Relaxed structures from a DFT study of hexafluoroacetylacetone (enol) adsorbed on bare CoSi2(111), ending in a Si-Co-Si trilayer

They can include metastable forms and reference structures, such as a clean host or a free molecule. Learned potentials proposed many of the starting structures, and made any amorphous part.

A slab (C5Co27F6H2O2Si54), relaxed in r2SCAN+rVV10 with the first 27 atoms held:
96
Lattice="11.2586 0 0 -5.6293 9.7502 0 0 0 29" pbc="T T F"
Si 0 0 5
Si 3.753 0 5
Si 7.506 0 5
Si -1.876 3.25 5
Si 1.876 3.25 5
Si 5.629 3.25 5
Si -3.753 6.5 5
Si 0 6.5 5
Si 3.753 6.5 5
Co 0 2.167 5.766
Co 3.753 2.167 5.766
Co 7.506 2.167 5.766
Co -1.876 5.417 5.766
Co 1.876 5.417 5.766
Co 5.629 5.417 5.766
Co -3.753 8.667 5.766
Co 0 8.667 5.766
Co 3.753 8.667 5.766
Si 1.876 1.083 6.532
Si 5.629 1.083 6.532
Si 9.382 1.083 6.532
Si 0 4.333 6.532
Si 3.753 4.333 6.532
Si 7.506 4.333 6.532
Si -1.876 7.583 6.532
Si 1.876 7.583 6.532
Si 5.629 7.583 6.532
Si 0.031 2.158 8.034
Si 3.742 2.201 8.04
Si 7.508 2.187 8.024
Si -1.879 5.401 8.031
Si 5.643 5.406 8.032
Si -3.777 8.634 8.044
Si -0.002 8.641 8.046
Si 3.772 8.643 8.04
Si 1.893 5.423 8.055
Co 1.895 1.066 8.817
Co 5.604 1.089 8.793
Co 9.412 1.08 8.815
Co 0.019 4.32 8.834
Co 7.52 4.326 8.833
Co -1.889 7.564 8.824
Co 3.762 4.367 8.881
Co 5.602 7.548 8.904
Co 1.909 7.578 9.002
Si 7.501 0.063 9.405
Si -0.025 6.472 9.535
Si -1.861 3.238 9.607
Si 1.894 3.232 9.586
Si 5.638 3.244 9.601
Si 7.508 6.479 9.644
Si -5.606 9.739 9.579
Si -1.875 9.728 9.599
Si 3.786 6.463 9.778
Si 1.903 1.023 11.104
Si 5.631 1.04 11.074
Si 9.441 1.082 11.105
Si -0.002 4.263 11.131
Si 7.556 4.282 11.1
Si -1.88 7.531 11.107
Si 3.786 4.31 11.198
Si 5.633 7.509 11.219
Si 2.013 7.425 11.344
Co 1.903 9.67 11.606
Co 0.018 6.447 11.793
Co 1.902 3.2 11.857
Co 5.66 3.169 11.885
Co 9.407 3.194 11.923
Co -1.852 9.696 11.904
Co 5.651 9.697 11.857
Co -3.721 6.461 11.951
Co 3.865 6.366 12.355
Si 0.023 8.629 12.413
Si 0.04 2.117 12.537
Si 3.774 2.098 12.503
Si 7.521 2.073 12.455
Si 5.805 5.259 12.552
Si -1.853 5.37 12.551
Si -3.718 8.634 12.566
Si 3.752 8.748 12.582
Si 1.8 5.295 12.654
O 1.94 5.67 14.317
C 3.338 5.875 14.3
C 3.911 7.178 14.31
C 3.194 8.481 14.436
H 4.942 7.222 14.649
O 1.808 8.398 14.646
H 1.578 7.468 14.809
F 3.617 3.62 15.053
C 3.963 4.89 15.28
F 5.308 4.957 15.315
F 8.866 0.863 15.439
F 5.112 9.519 15.372
C 3.779 9.39 15.505
F 3.525 5.202 16.513
F 3.546 8.906 16.736

A slab (C5Co27F6H2O2Si54), relaxed in r2SCAN+rVV10 with the first 27 atoms held:
96
Lattice="11.2586 0 0 -5.6293 9.7502 0 0 0 29" pbc="T T F"
Si 0 0 5
Si 3.753 0 5
Si 7.506 0 5
Si -1.876 3.25 5
Si 1.876 3.25 5
Si 5.629 3.25 5
Si -3.753 6.5 5
Si 0 6.5 5
Si 3.753 6.5 5
Co 0 2.167 5.766
Co 3.753 2.167 5.766
Co 7.506 2.167 5.766
Co -1.876 5.417 5.766
Co 1.876 5.417 5.766
Co 5.629 5.417 5.766
Co -3.753 8.667 5.766
Co 0 8.667 5.766
Co 3.753 8.667 5.766
Si 1.876 1.083 6.532
Si 5.629 1.083 6.532
Si 9.382 1.083 6.532
Si 0 4.333 6.532
Si 3.753 4.333 6.532
Si 7.506 4.333 6.532
Si -1.876 7.583 6.532
Si 1.876 7.583 6.532
Si 5.629 7.583 6.532
Si -0.004 2.163 8.033
Si 7.513 2.159 8.036
Si -1.895 5.399 8.035
Si 1.87 5.401 8.045
Si 5.651 5.393 8.05
Si -3.728 8.659 8.037
Si -0.012 8.689 8.038
Si 3.755 8.684 8.032
Si 3.767 2.166 8.055
Co 1.888 1.075 8.837
Co 9.394 1.083 8.833
Co -0.015 4.33 8.829
Co -1.866 7.568 8.825
Co 1.858 7.589 8.812
Co 5.652 7.58 8.828
Co 5.635 1.102 8.873
Co 3.771 4.327 8.94
Co 7.501 4.306 8.871
Si 3.753 6.541 9.438
Si 1.855 3.233 9.547
Si 9.386 3.237 9.646
Si -3.74 6.483 9.601
Si -0.005 6.489 9.619
Si -5.623 9.742 9.609
Si -1.867 9.734 9.589
Si 1.885 9.748 9.611
Si 5.659 3.236 9.722
Si 1.86 1.03 11.133
Si 9.422 1.059 11.097
Si -0.018 4.316 11.109
Si -1.864 7.551 11.111
Si 1.853 7.569 11.094
Si 5.673 7.571 11.133
Si 5.645 1.064 11.175
Si 7.529 4.298 11.17
Si 3.832 4.229 11.278
Co 3.753 6.457 11.674
Co 1.857 3.215 11.81
Co 0 6.479 11.93
Co 7.523 6.462 11.887
Co -1.87 9.718 11.864
Co 1.887 9.701 11.907
Co 5.64 9.712 11.921
Co -1.848 3.242 11.965
Co 5.724 3.197 12.083
Si 1.871 5.399 12.422
Si 3.758 8.617 12.444
Si 7.67 2.043 12.538
Si 0.008 8.631 12.544
Si 0.008 2.127 12.559
Si 3.661 2.102 12.59
Si -1.865 5.414 12.594
Si 5.619 5.49 12.597
Si -3.738 8.628 12.564
O 5.667 2.779 14.184
O 5.383 5.457 14.305
C 4.242 2.639 14.426
H 6.01 3.523 14.708
C 4.222 5.11 14.921
C 3.66 3.893 14.953
F 3.573 7.389 15.123
F 4.708 0.426 15.189
C 4.052 1.549 15.486
H 2.736 3.79 15.508
F 2.746 1.262 15.606
C 3.675 6.224 15.787
F 2.466 5.933 16.281
F 4.497 1.954 16.692
F 4.504 6.44 16.822

A slab (C5Co27F6H2O2Si54), relaxed in r2SCAN+rVV10 with the first 27 atoms held:
96
Lattice="11.2586 0 0 -5.6293 9.7502 0 0 0 29" pbc="T T F"
Si 0 0 5
Si 3.753 0 5
Si 7.506 0 5
Si -1.876 3.25 5
Si 1.876 3.25 5
Si 5.629 3.25 5
Si -3.753 6.5 5
Si 0 6.5 5
Si 3.753 6.5 5
Co 0 2.167 5.766
Co 3.753 2.167 5.766
Co 7.506 2.167 5.766
Co -1.876 5.417 5.766
Co 1.876 5.417 5.766
Co 5.629 5.417 5.766
Co -3.753 8.667 5.766
Co 0 8.667 5.766
Co 3.753 8.667 5.766
Si 1.876 1.083 6.532
Si 5.629 1.083 6.532
Si 9.382 1.083 6.532
Si 0 4.333 6.532
Si 3.753 4.333 6.532
Si 7.506 4.333 6.532
Si -1.876 7.583 6.532
Si 1.876 7.583 6.532
Si 5.629 7.583 6.532
Si -0.015 2.201 8.012
Si 3.75 2.215 8.012
Si 7.522 2.199 8.017
Si -3.763 8.629 8.036
Si 0.018 8.627 8.034
Si -1.865 5.416 8.062
Si 1.873 5.404 8.055
Si 5.631 5.399 8.058
Si 3.752 8.626 8.051
Co 1.858 1.106 8.767
Co 5.645 1.1 8.776
Co 9.385 1.093 8.774
Co 0.006 4.315 8.863
Co 3.75 4.328 8.858
Co 7.52 4.321 8.854
Co -1.864 7.603 8.976
Co 1.875 7.577 8.967
Co 5.633 7.575 8.952
Si 3.747 0.073 9.3
Si -0.001 0.05 9.428
Si 7.518 0.049 9.429
Si 1.881 3.214 9.646
Si 5.635 3.226 9.608
Si 9.395 3.209 9.636
Si 7.514 6.439 9.642
Si 0.009 6.423 9.681
Si 3.755 6.434 9.691
Si 9.384 0.929 11.047
Si 1.868 0.939 11.056
Si 5.653 0.93 11.079
Si 7.52 4.143 11.142
Si 3.754 4.162 11.142
Si 0.021 4.14 11.158
Si -1.851 7.281 11.295
Si 1.867 7.293 11.285
Si 5.646 7.302 11.269
Co -1.872 9.503 11.446
Co 1.874 9.518 11.656
Co 5.633 9.527 11.661
Co 5.63 3.031 11.901
Co 9.395 3.013 11.947
Co 7.52 6.274 11.936
Co 1.901 3.014 11.97
Co 0.016 6.26 11.997
Co 3.76 6.284 12.019
Si 3.774 1.863 12.441
Si 3.761 8.515 12.413
Si 0.011 1.913 12.51
Si 7.511 1.931 12.471
Si -3.722 8.544 12.47
Si -0.047 8.523 12.533
Si -1.87 5.151 12.631
Si 5.642 5.159 12.608
Si 1.881 5.158 12.672
O -3.524 8.806 14.136
C -0.459 8.926 14.45
O 4.711 0.534 14.509
C -2.779 7.994 14.918
F 7.341 0.029 15.004
C -1.445 7.968 15.033
F 6.539 6.67 15.228
F 1.38 7.649 15.25
H 4.165 0.634 15.303
C 0.798 8.859 15.329
H -1.045 7.212 15.697
C -3.634 7.158 15.848
F -2.963 6.127 16.377
F 0.486 9.07 16.627
F -4.081 7.919 16.866

A slab (C5Co27F6H2O2Si54), relaxed in r2SCAN+rVV10 with the first 27 atoms held:
96
Lattice="11.2586 0 0 -5.6293 9.7502 0 0 0 29" pbc="T T F"
Si 0 0 5
Si 3.753 0 5
Si 7.506 0 5
Si -1.876 3.25 5
Si 1.876 3.25 5
Si 5.629 3.25 5
Si -3.753 6.5 5
Si 0 6.5 5
Si 3.753 6.5 5
Co 0 2.167 5.766
Co 3.753 2.167 5.766
Co 7.506 2.167 5.766
Co -1.876 5.417 5.766
Co 1.876 5.417 5.766
Co 5.629 5.417 5.766
Co -3.753 8.667 5.766
Co 0 8.667 5.766
Co 3.753 8.667 5.766
Si 1.876 1.083 6.532
Si 5.629 1.083 6.532
Si 9.382 1.083 6.532
Si 0 4.333 6.532
Si 3.753 4.333 6.532
Si 7.506 4.333 6.532
Si -1.876 7.583 6.532
Si 1.876 7.583 6.532
Si 5.629 7.583 6.532
Si 7.504 2.147 8.041
Si 0.023 2.15 8.037
Si 3.743 2.165 8.043
Si -1.863 5.432 8.039
Si 1.884 5.425 8.035
Si 5.616 5.436 8.046
Si -3.756 8.666 8.041
Si 0.01 8.657 8.047
Si 3.752 8.651 8.031
Co 1.883 1.071 8.85
Co 9.394 1.061 8.838
Co 0.019 4.333 8.845
Co 3.745 4.343 8.832
Co 1.89 7.574 8.834
Co 5.62 7.593 8.842
Co 5.627 1.076 8.856
Co 7.507 4.338 8.857
Co -1.869 7.582 8.865
Si -1.862 3.238 9.432
Si 5.617 3.252 9.52
Si 1.889 3.239 9.613
Si -3.761 6.514 9.571
Si 0.017 6.501 9.589
Si 3.758 6.502 9.644
Si -5.617 9.743 9.647
Si -1.878 9.746 9.642
Si 1.884 9.738 9.588
Si 9.391 1.023 11.143
Si 1.886 1.063 11.13
Si 3.747 4.346 11.116
Si 1.898 7.567 11.118
Si 5.618 7.604 11.125
Si 5.636 1.052 11.167
Si 0.045 4.355 11.157
Si 7.511 4.352 11.205
Si -1.864 7.585 11.18
Co -1.855 3.225 11.637
Co 5.636 3.243 11.782
Co -3.759 6.521 11.842
Co 1.893 3.25 11.911
Co 0.018 6.5 11.868
Co 1.891 9.727 11.87
Co 3.757 6.504 11.959
Co -1.872 9.744 11.953
Co 5.627 9.746 11.972
Si 0.015 2.172 12.461
Si 3.758 2.176 12.493
Si 7.534 2.151 12.527
Si 5.624 5.415 12.486
Si 0.024 8.669 12.548
Si -1.878 5.38 12.566
Si 1.895 5.41 12.564
Si -3.76 8.67 12.57
Si 3.749 8.662 12.609
O 7.798 2.368 14.21
C -1.915 4.895 14.529
O -1.033 3.802 14.743
H -1.569 2.997 14.772
C 7.315 3.453 14.874
C 7.954 4.622 14.995
F 5.311 2.215 15.119
F -0.052 6.246 15.16
F -2.015 7.18 15.152
C -1.351 6.03 15.39
H 7.452 5.406 15.548
C 6.06 3.179 15.676
F 5.299 4.275 15.812
F -1.479 5.76 16.699
F 6.378 2.754 16.913

A slab (C5Co27F6H2O2Si54), relaxed in rev-vdW-DF2 with the first 27 atoms held:
96
Lattice="11.3464 0 0 -5.6732 9.8263 0 0 0 29.2262" pbc="T T F"
Si 0 0 5.039
Si 3.782 0 5.039
Si 7.564 0 5.039
Si -1.891 3.275 5.039
Si 1.891 3.275 5.039
Si 5.673 3.275 5.039
Si -3.782 6.551 5.039
Si 0 6.551 5.039
Si 3.782 6.551 5.039
Co 0 2.184 5.811
Co 3.782 2.184 5.811
Co 7.565 2.184 5.811
Co -1.891 5.459 5.811
Co 1.891 5.459 5.811
Co 5.673 5.459 5.811
Co -3.782 8.735 5.811
Co 0 8.735 5.811
Co 3.782 8.735 5.811
Si 1.891 1.091 6.583
Si 5.673 1.091 6.583
Si 9.455 1.091 6.583
Si 0 4.367 6.583
Si 3.782 4.367 6.583
Si 7.564 4.367 6.583
Si -1.891 7.642 6.583
Si 1.891 7.642 6.583
Si 5.673 7.642 6.583
Si 0.035 2.172 8.096
Si 3.771 2.222 8.102
Si 7.563 2.204 8.089
Si -1.894 5.445 8.094
Si 5.685 5.449 8.094
Si 1.907 5.461 8.116
Si -3.808 8.701 8.107
Si -0.001 8.706 8.111
Si 3.801 8.71 8.105
Co 1.915 1.073 8.887
Co 5.643 1.097 8.864
Co 9.486 1.09 8.884
Co 0.018 4.351 8.901
Co 7.577 4.361 8.905
Co -1.906 7.625 8.895
Co 3.792 4.403 8.955
Co 5.644 7.605 8.981
Co 1.925 7.63 9.071
Si 7.559 0.057 9.485
Si -0.026 6.522 9.62
Si -1.876 3.265 9.69
Si 1.909 3.257 9.674
Si 5.681 3.27 9.687
Si 7.567 6.531 9.731
Si -5.648 9.817 9.659
Si -1.889 9.803 9.69
Si 3.815 6.513 9.866
Si 1.916 1.037 11.195
Si 5.672 1.051 11.166
Si 9.51 1.099 11.192
Si -0.009 4.3 11.213
Si 7.614 4.319 11.192
Si -1.894 7.594 11.2
Si 3.814 4.351 11.293
Si 5.67 7.566 11.319
Si 2.035 7.488 11.436
Co 1.915 9.755 11.706
Co 0.02 6.502 11.895
Co 1.912 3.234 11.961
Co 5.701 3.196 11.988
Co 9.477 3.224 12.026
Co -1.868 9.774 12.015
Co 5.69 9.776 11.951
Co -3.751 6.517 12.055
Co 3.896 6.411 12.485
Si 3.796 2.119 12.64
Si 7.579 2.096 12.593
Si 0.028 8.7 12.553
Si 0.037 2.138 12.674
Si 5.856 5.3 12.688
Si -1.864 5.417 12.689
Si -3.753 8.711 12.701
Si 3.774 8.827 12.693
Si 1.801 5.344 12.776
C 3.371 5.914 14.446
C 3.951 7.218 14.447
O 1.963 5.726 14.457
C 3.224 8.523 14.56
H 4.99 7.269 14.788
O 1.831 8.433 14.761
H 1.598 7.484 14.892
F 3.633 3.638 15.194
C 3.99 4.917 15.427
F 8.921 0.857 15.545
F 5.348 4.974 15.457
F 5.145 9.589 15.496
C 3.799 9.451 15.627
F 3.557 5.226 16.675
F 3.564 8.978 16.874

A slab (C5Co27F6H2O2Si54), relaxed in vdW-DF2 with the first 27 atoms held:
96
Lattice="11.6053 0 0 -5.8027 10.0505 0 0 0 29.8932" pbc="T T F"
Si 0 0 5.154
Si 3.869 0 5.154
Si 7.737 0 5.154
Si -1.934 3.35 5.154
Si 1.934 3.35 5.154
Si 5.802 3.35 5.154
Si -3.869 6.7 5.154
Si 0 6.7 5.154
Si 3.869 6.7 5.154
Co 0 2.234 5.944
Co 3.869 2.234 5.944
Co 7.737 2.234 5.944
Co -1.934 5.584 5.944
Co 1.934 5.584 5.944
Co 5.802 5.584 5.944
Co -3.869 8.934 5.944
Co 0 8.934 5.944
Co 3.869 8.934 5.944
Si 1.934 1.116 6.733
Si 5.802 1.116 6.733
Si 9.671 1.116 6.733
Si 0 4.466 6.733
Si 3.869 4.466 6.733
Si 7.737 4.466 6.733
Si -1.934 7.817 6.733
Si 1.934 7.817 6.733
Si 5.802 7.817 6.733
Si 0.043 2.216 8.277
Si 7.731 2.246 8.271
Si 3.863 2.283 8.28
Si -1.935 5.566 8.273
Si 1.951 5.582 8.302
Si 5.822 5.568 8.271
Si -3.898 8.901 8.289
Si 0.01 8.903 8.298
Si 3.883 8.908 8.294
Co 1.971 1.103 9.087
Co 5.769 1.121 9.067
Co 9.7 1.113 9.092
Co 0.02 4.441 9.102
Co 7.753 4.455 9.113
Co -1.951 7.801 9.091
Co 3.885 4.509 9.165
Co 5.772 7.775 9.205
Co 1.971 7.797 9.337
Si 7.725 0.065 9.712
Si -0.044 6.661 9.826
Si 0.033 0.004 9.857
Si -1.915 3.337 9.918
Si 1.957 3.332 9.912
Si 5.814 3.337 9.926
Si -1.93 10.026 9.924
Si -3.856 6.677 9.962
Si 3.914 6.651 10.145
Si 5.818 1.064 11.43
Si 1.964 1.075 11.457
Si 9.726 1.132 11.472
Si -0.014 4.393 11.47
Si 7.798 4.407 11.454
Si -1.918 7.764 11.454
Si 3.925 4.439 11.561
Si 5.813 7.714 11.613
Si 2.144 7.64 11.767
Co 1.966 9.959 11.984
Co 0.05 6.66 12.15
Co 5.826 9.992 12.188
Co -1.904 3.297 12.3
Co 1.965 3.329 12.255
Co 5.842 3.251 12.281
Co -3.807 6.659 12.334
Co -1.913 10.001 12.292
Co 4.039 6.512 12.804
Si 7.767 2.138 12.925
Si 0.005 8.901 12.854
Si 0.049 2.187 12.98
Si 3.885 2.156 12.959
Si 6.053 5.393 13.022
Si -1.873 5.543 12.999
Si -3.823 8.905 13.001
Si 3.884 9.017 12.988
Si 1.835 5.484 13.107
O 2.024 5.895 14.801
C 3.427 6.055 14.92
C 4.071 7.308 14.917
C 3.452 8.681 14.907
O 2.035 8.728 15.151
H 5.1 7.296 15.258
H 1.736 7.856 15.473
F 3.605 3.717 15.554
F 9.469 0.853 15.795
F 5.489 9.644 15.79
C 3.992 4.99 15.868
F 5.367 5.002 15.943
C 4.116 9.617 15.934
F 3.524 5.24 17.14
F 3.859 9.228 17.224
